Zn2AsI (P3m1)

This crystal was modelled from Hg2AsI (P3m1; itself a randomly generated crystal) by replacing Hg by Zn.

We optimised the atoms and lattice with plane-wave PBEsol in GPAW, keeping the symmetry. For comparison we relaxed it with the machine-learned potential PET-OMat-S.

Computing times, on virtual CPUs of a shared server
Method | k-points | One run
PBEsol (GPAW) | 11×11×5 | 2.4 min on 2 CPUs
r2SCAN (VASP) | 11×11×5 | not given
PET-OMat-S | n/a | under 1 s on 1 CPU
One run is the wall time to compute the 4-atom cell from scratch, at fixed geometry with those k-points, plus any analysis of its bands, orbitals and charges, which differs between methods.

A machine-learned potential finds that this structure, once disturbed, distorts and gains at least 164 meV per atom. The density of states is a broadened average over interpolated bands, and can be 20% or more from the value at the Fermi level itself. The formation energy's elemental references include the I2 molecule. The Fermi velocity is from interpolated bands, which at times puts it 10 to 20% too low.

The crystal is trigonal (P3m1). Its primitive cell in extended XYZ format, in Å:
4
Lattice="3.9486 0 0 -1.9743 3.4195 0 0 0 6.8709" pbc="T T T"
As 0 0 3.18
I 1.974 1.14 6.86
Zn 0 2.28 1.897
Zn 1.974 1.14 4.2

Property | PBEsol | PET-OMat-S
Formation energy (eV/atom) | −0.210 | −0.198
Volume per atom (Å³) | 23.19 | 24.65
Density of states at E_F (states/eV per atom) | 0.15 | n/a
Mean Fermi velocity (10⁵ m/s) | 5.1 | n/a

It has no band gap in PBEsol, and the states at the Fermi level are mainly As p and Zn s.

At 0 K, PET-OMat-S finds almost no stiffness against one strain.